Relaxed structures: P42/nmc HfO2(001) on I-4 Cu2ZnSnS4(001)

5 cells of HfO2(001) on 2 of Cu2ZnSnS4(001), with [2-10] along [110]; the film is strained by −4.2% and −4.2% in the plane and +2.6% along its normal. The learned potential PET-MAD placed the film on the substrate, for up to three pairs of terminations. DFT then relaxed up to 6 Å on each side of the interface, with the rest of the substrate held and the rest of the film rigid, and the same atoms of each slab alone.

The interface (20 Cu, 35 Hf, 70 O, 40 S, 10 Sn and 10 Zn atoms), relaxed in r2SCAN+rVV10:
185
Lattice="5.3958 5.3958 0 -5.3958 5.3958 0 0 0 60.48" pbc="T T F"
Cu 2.668 2.717 7.358
Zn 0.033 10.752 7.53
S -1.291 3.991 7.918
S 1.276 6.786 7.913
S 1.306 1.464 8.313
S -1.312 9.31 8.309
Cu -0.228 2.874 9.531
Sn -2.445 5.202 9.505
Sn 2.458 5.595 9.496
Cu 0.237 7.917 9.527
S -1.304 1.371 10.902
S 1.247 4.002 10.899
S -1.238 6.794 10.905
S 1.303 9.428 10.898
Zn -2.701 2.701 12.208
Zn 2.698 2.699 12.179
Cu 0.001 5.392 12.222
Cu 5.391 5.397 12.191
S -1.393 4.125 13.498
S 4.003 4.125 13.498
S -4.003 6.666 13.498
S 1.393 6.666 13.498
Sn 0 2.698 14.891
Cu -2.698 5.396 14.891
Cu 2.698 5.396 14.891
Sn 0 8.094 14.891
S -3.968 4.091 16.283
S 1.427 4.091 16.283
S -1.427 6.701 16.283
S 3.968 6.701 16.283
Zn 0 0 17.583
Cu -2.698 2.698 17.583
Cu 2.698 2.698 17.583
Zn 0 5.396 17.583
S 1.305 1.427 18.883
S -1.305 3.968 18.883
S 1.305 6.823 18.883
S -1.305 9.364 18.883
Cu 0 2.698 20.275
Sn -2.698 5.396 20.275
Sn 2.698 5.396 20.275
Cu 0 8.094 20.275
S -1.27 1.393 21.668
S 1.27 4.003 21.668
S -1.27 6.789 21.668
S 1.27 9.399 21.668
Cu 0 0 22.967
Zn -2.698 2.698 22.967
Zn 2.698 2.698 22.967
Cu 0 5.396 22.967
S -1.393 4.125 24.267
S 4.003 4.125 24.267
S -4.003 6.666 24.267
S 1.393 6.666 24.267
Sn 0 2.698 25.66
Cu -2.698 5.396 25.66
Cu 2.698 5.396 25.66
Sn 0 8.094 25.66
S -3.968 4.091 27.052
S 1.427 4.091 27.052
S -1.427 6.701 27.052
S 3.968 6.701 27.052
Cu -2.694 8.096 28.345
Cu -2.698 2.701 28.364
Zn -5.376 5.412 28.355
Zn -0.017 5.384 28.369
S 1.256 1.503 29.646
S -1.233 9.312 29.619
S -1.371 4.005 29.706
S 1.342 6.784 29.662
Sn 2.638 5.188 31.018
Cu -0.132 2.687 31.116
Sn -2.622 5.628 31.074
Cu 0.159 8.165 31.094
S -4.257 4.417 32.436
S 3.959 6.653 32.449
S 1.469 3.624 32.461
S -1.157 6.953 32.521
Cu 0.144 5.282 32.8
Zn 2.32 8.032 32.929
O 1.977 8.149 35.02
O -1.348 9.347 35.027
O -0.246 1.831 35.077
O 0.666 5.085 35.092
O -2.537 6.042 35.079
Hf -1.934 7.711 35.95
Hf 4.562 5.577 35.997
Hf 0.244 3.411 36.09
Hf -3.012 4.458 36.072
Hf 1.3 6.619 36.13
O 1.899 2.881 37.031
O -4.644 4.999 37.032
O -0.359 7.191 37.037
O -1.392 3.932 37.087
O 2.965 6.096 37.056
O -0.28 1.813 37.74
O 0.783 5.052 37.747
O -2.492 6.052 37.737
O 1.831 8.223 37.724
O -1.378 9.357 37.735
Hf -1.92 2.317 38.757
Hf 2.41 4.474 38.759
Hf -0.864 5.556 38.764
Hf -4.08 6.633 38.765
Hf 0.215 8.799 38.754
O 1.852 2.859 39.804
O -1.39 3.935 39.812
O -4.627 5.016 39.806
O 2.931 6.097 39.807
O -0.315 7.177 39.802
O -0.31 1.779 40.376
O 0.767 5.018 40.38
O -2.466 6.096 40.376
O 1.85 8.254 40.373
O -1.389 9.334 40.374
Hf 0.231 3.398 41.431
Hf -3.006 4.477 41.431
Hf 4.548 5.556 41.431
Hf 1.31 6.636 41.431
Hf -1.927 7.715 41.431
O 1.85 2.858 42.505
O -1.388 3.938 42.505
O -4.625 5.017 42.505
O 2.929 6.096 42.505
O -0.309 7.175 42.505
O -0.308 1.78 43
O 0.771 5.017 43
O -2.467 6.096 43
O 1.85 8.255 43
O -1.387 9.334 43
Hf -1.928 2.318 44.074
Hf 2.389 4.476 44.074
Hf -0.849 5.556 44.074
Hf -4.086 6.635 44.074
Hf 0.231 8.793 44.074
O 1.852 2.858 45.148
O -1.386 3.937 45.148
O -4.623 5.016 45.148
O 2.931 6.095 45.148
O -0.306 7.174 45.148
O -0.308 1.779 45.644
O 0.771 5.017 45.644
O -2.466 6.096 45.644
O 1.85 8.254 45.644
O -1.387 9.334 45.644
Hf 0.231 3.398 46.717
Hf -3.006 4.477 46.717
Hf 4.548 5.556 46.717
Hf 1.31 6.636 46.717
Hf -1.927 7.715 46.717
O 1.851 2.862 47.773
O -1.387 3.941 47.773
O -4.624 5.02 47.773
O 2.93 6.099 47.773
O -0.308 7.178 47.773
O -0.307 1.782 48.341
O 0.772 5.019 48.341
O -2.465 6.098 48.341
O 1.852 8.257 48.341
O -1.386 9.336 48.341
Hf -1.929 2.314 49.387
Hf 2.387 4.473 49.387
Hf -0.85 5.552 49.387
Hf -4.088 6.631 49.387
Hf 0.229 8.789 49.387
O 1.868 2.848 50.415
O -1.369 3.928 50.415
O -4.607 5.007 50.415
O 2.947 6.086 50.415
O -0.29 7.165 50.415
O -0.29 1.769 51.094
O 0.789 5.006 51.094
O -2.448 6.086 51.094
O 1.868 8.244 51.094
O -1.369 9.323 51.094
Hf 0.244 3.389 52.095
Hf -2.993 4.468 52.095
Hf 4.561 5.547 52.095
Hf 1.323 6.626 52.095
Hf -1.914 7.705 52.095
O 1.864 2.847 53.105
O -1.374 3.927 53.105
O -4.611 5.006 53.105
O 2.943 6.085 53.105
O -0.295 7.164 53.105

The strained slab of P42/nmc HfO2(001) alone (35 Hf and 70 O atoms), relaxed in r2SCAN+rVV10:
105
Lattice="5.3958 5.3958 0 -5.3958 5.3958 0 0 0 32" pbc="T T F"
O -0.315 1.784 6.977
O 0.764 5.021 6.977
O -2.474 6.101 6.977
O 1.843 8.259 6.977
O -1.395 9.338 6.977
Hf 0.226 3.402 7.979
Hf -3.011 4.481 7.979
Hf 4.543 5.56 7.979
Hf 1.305 6.639 7.979
Hf -1.932 7.719 7.979
O 1.845 2.862 8.98
O -1.392 3.942 8.98
O -4.63 5.021 8.98
O 2.924 6.1 8.98
O -0.313 7.179 8.98
O -0.313 1.783 9.661
O 0.766 5.021 9.661
O -2.471 6.1 9.661
O 1.846 8.258 9.661
O -1.392 9.337 9.661
Hf -1.932 2.321 10.686
Hf 2.384 4.479 10.686
Hf -0.853 5.558 10.686
Hf -4.091 6.638 10.686
Hf 0.226 8.796 10.686
O 1.847 2.86 11.733
O -1.391 3.939 11.733
O -4.628 5.018 11.733
O 2.926 6.097 11.733
O -0.312 7.177 11.733
O -0.311 1.781 12.302
O 0.768 5.018 12.302
O -2.47 6.097 12.302
O 1.847 8.256 12.302
O -1.391 9.335 12.302
Hf 0.226 3.4 13.357
Hf -3.011 4.479 13.357
Hf 4.543 5.558 13.357
Hf 1.305 6.638 13.357
Hf -1.932 7.717 13.357
O 1.844 2.86 14.43
O -1.393 3.94 14.43
O -4.631 5.019 14.43
O 2.924 6.098 14.43
O -0.314 7.177 14.43
O -0.314 1.782 14.926
O 0.766 5.019 14.926
O -2.472 6.098 14.926
O 1.845 8.257 14.926
O -1.393 9.336 14.926
Hf -1.933 2.32 16
Hf 2.384 4.478 16
Hf -0.854 5.558 16
Hf -4.091 6.637 16
Hf 0.225 8.795 16
O 1.847 2.86 17.074
O -1.391 3.939 17.074
O -4.628 5.018 17.074
O 2.926 6.097 17.074
O -0.312 7.176 17.074
O -0.313 1.781 17.569
O 0.766 5.019 17.569
O -2.471 6.098 17.569
O 1.845 8.256 17.569
O -1.392 9.335 17.569
Hf 0.226 3.4 18.642
Hf -3.011 4.479 18.642
Hf 4.543 5.558 18.642
Hf 1.305 6.638 18.642
Hf -1.932 7.717 18.642
O 1.846 2.864 19.698
O -1.392 3.943 19.698
O -4.629 5.022 19.698
O 2.925 6.101 19.698
O -0.313 7.18 19.698
O -0.312 1.783 20.266
O 0.767 5.021 20.266
O -2.47 6.1 20.266
O 1.846 8.258 20.266
O -1.391 9.338 20.266
Hf -1.935 2.316 21.313
Hf 2.382 4.474 21.313
Hf -0.855 5.554 21.313
Hf -4.093 6.633 21.313
Hf 0.224 8.791 21.313
O 1.863 2.85 22.34
O -1.375 3.929 22.34
O -4.612 5.009 22.34
O 2.942 6.088 22.34
O -0.295 7.167 22.34
O -0.295 1.771 23.019
O 0.784 5.008 23.019
O -2.454 6.088 23.019
O 1.863 8.246 23.019
O -1.375 9.325 23.019
Hf 0.239 3.39 24.021
Hf -2.998 4.47 24.021
Hf 4.556 5.549 24.021
Hf 1.318 6.628 24.021
Hf -1.919 7.707 24.021
O 1.859 2.849 25.03
O -1.379 3.929 25.03
O -4.617 5.008 25.03
O 2.938 6.087 25.03
O -0.3 7.166 25.03

The interface (20 Cu, 35 Hf, 70 O, 40 S, 10 Sn and 10 Zn atoms), relaxed in r2SCAN+rVV10:
185
Lattice="5.3958 5.3958 0 -5.3958 5.3958 0 0 0 60.48" pbc="T T F"
Sn -2.011 4.812 7.118
Cu -0.123 2.827 8.037
S 1.45 4.235 8.236
S 3.944 6.588 8.237
S -4.053 4.078 8.337
S -1.204 6.821 8.319
Zn 2.673 2.724 9.408
Cu 0.039 0.102 9.508
Zn 2.616 7.963 9.492
Cu -0.026 5.345 9.57
S -1.45 4.073 10.923
S 4.023 4.155 10.853
S 1.371 6.588 10.942
S -3.949 6.685 10.908
Sn 0.007 2.693 12.25
Sn -0.009 8.102 12.233
Cu -2.689 5.389 12.292
Cu 2.738 5.356 12.285
S -3.968 4.091 13.683
S 1.427 4.091 13.683
S -1.427 6.701 13.683
S 3.968 6.701 13.683
Zn 0 0 14.983
Cu -2.698 2.698 14.983
Cu 2.698 2.698 14.983
Zn 0 5.396 14.983
S 1.305 1.427 16.283
S -1.305 3.968 16.283
S 1.305 6.823 16.283
S -1.305 9.364 16.283
Cu 0 2.698 17.676
Sn -2.698 5.396 17.676
Sn 2.698 5.396 17.676
Cu 0 8.094 17.676
S -1.27 1.393 19.068
S 1.27 4.003 19.068
S -1.27 6.789 19.068
S 1.27 9.399 19.068
Cu 0 0 20.368
Zn -2.698 2.698 20.368
Zn 2.698 2.698 20.368
Cu 0 5.396 20.368
S -1.393 4.125 21.668
S 4.003 4.125 21.668
S -4.003 6.666 21.668
S 1.393 6.666 21.668
Sn 0 2.698 23.06
Cu -2.698 5.396 23.06
Cu 2.698 5.396 23.06
Sn 0 8.094 23.06
S -3.968 4.091 24.452
S 1.427 4.091 24.452
S -1.427 6.701 24.452
S 3.968 6.701 24.452
Zn 0 0 25.752
Cu -2.698 2.698 25.752
Cu 2.698 2.698 25.752
Zn 0 5.396 25.752
S 1.305 1.427 27.052
S -1.305 3.968 27.052
S 1.305 6.823 27.052
S -1.305 9.364 27.052
Sn -2.703 5.401 28.404
Cu -0.037 8.055 28.397
Cu 0.002 2.69 28.538
Sn 2.693 5.375 28.473
S 1.195 9.454 29.712
S -1.287 6.748 29.767
S -1.315 1.357 29.953
S 1.32 4.013 29.961
Zn 2.461 8.139 31.098
Cu -0.022 5.454 31.196
Zn -2.532 8.135 31.207
Cu 0.04 10.714 31.262
S -1.285 3.824 32.321
S 0.722 7.24 32.398
S -3.798 6.675 32.537
S -0.694 8.863 32.51
Sn -0.735 1.578 33.358
Cu -2.095 5.525 33.408
O 2.819 4.086 35.247
O -1.431 6.189 35.221
O -0.328 3.027 35.29
O -4.659 5.125 35.273
O 1.786 7.373 35.322
Hf 4.465 4.623 36.186
Hf -1.979 2.433 36.295
Hf 1.284 3.553 36.318
Hf -3.068 5.67 36.277
Hf 0.175 6.789 36.256
O -0.398 8.411 37.225
O 1.802 1.9 37.27
O -2.495 4.072 37.285
O 0.703 5.178 37.286
O 3.959 6.203 37.281
O 2.833 4.066 37.948
O -4.655 5.152 37.943
O -1.437 6.239 37.935
O -0.356 2.987 37.96
O 1.797 7.32 37.954
Hf 0.176 1.361 38.975
Hf -0.907 4.616 38.969
Hf 2.325 5.693 38.981
Hf -1.99 7.848 38.966
Hf 1.256 8.937 38.977
O 1.792 1.909 40.021
O -2.523 4.072 40.025
O 0.71 5.149 40.028
O 3.949 6.226 40.023
O -0.368 8.388 40.008
O -0.366 2.989 40.592
O 2.872 4.07 40.588
O -4.683 5.147 40.588
O -1.446 6.231 40.585
O 1.791 7.308 40.59
Hf -1.986 2.452 41.644
Hf 1.251 3.531 41.644
Hf 4.489 4.61 41.644
Hf -3.066 5.689 41.644
Hf 0.172 6.769 41.644
O 1.791 1.912 42.718
O -2.526 4.07 42.718
O 0.711 5.149 42.718
O 3.949 6.229 42.718
O -0.368 8.387 42.718
O -0.367 2.992 43.214
O 2.87 4.071 43.214
O -4.684 5.15 43.214
O -1.447 6.229 43.214
O 1.791 7.308 43.214
Hf 0.171 1.372 44.287
Hf -0.908 4.61 44.287
Hf 2.329 5.689 44.287
Hf -1.987 7.847 44.287
Hf 1.25 8.926 44.287
O 1.79 1.914 45.361
O -2.527 4.072 45.361
O 0.711 5.152 45.361
O 3.948 6.231 45.361
O -0.368 8.389 45.361
O -0.368 2.992 45.857
O 2.87 4.071 45.857
O -4.684 5.15 45.857
O -1.447 6.229 45.857
O 1.791 7.309 45.857
Hf -1.986 2.452 46.93
Hf 1.251 3.531 46.93
Hf 4.489 4.61 46.93
Hf -3.066 5.689 46.93
Hf 0.172 6.769 46.93
O 1.794 1.913 47.986
O -2.523 4.072 47.986
O 0.715 5.151 47.986
O 3.952 6.23 47.986
O -0.365 8.388 47.986
O -0.366 2.993 48.554
O 2.872 4.072 48.554
O -4.682 5.152 48.554
O -1.445 6.231 48.554
O 1.793 7.31 48.554
Hf 0.167 1.371 49.6
Hf -0.912 4.608 49.6
Hf 2.326 5.687 49.6
Hf -1.991 7.845 49.6
Hf 1.246 8.925 49.6
O 1.78 1.931 50.628
O -2.536 4.089 50.628
O 0.701 5.168 50.628
O 3.939 6.247 50.628
O -0.378 8.405 50.628
O -0.378 3.01 51.307
O 2.859 4.089 51.307
O -4.695 5.168 51.307
O -1.457 6.247 51.307
O 1.78 7.326 51.307
Hf -1.996 2.465 52.308
Hf 1.242 3.544 52.308
Hf 4.479 4.623 52.308
Hf -3.075 5.702 52.308
Hf 0.162 6.782 52.308
O 1.78 1.926 53.318
O -2.537 4.084 53.318
O 0.7 5.163 53.318
O 3.938 6.243 53.318
O -0.379 8.401 53.318
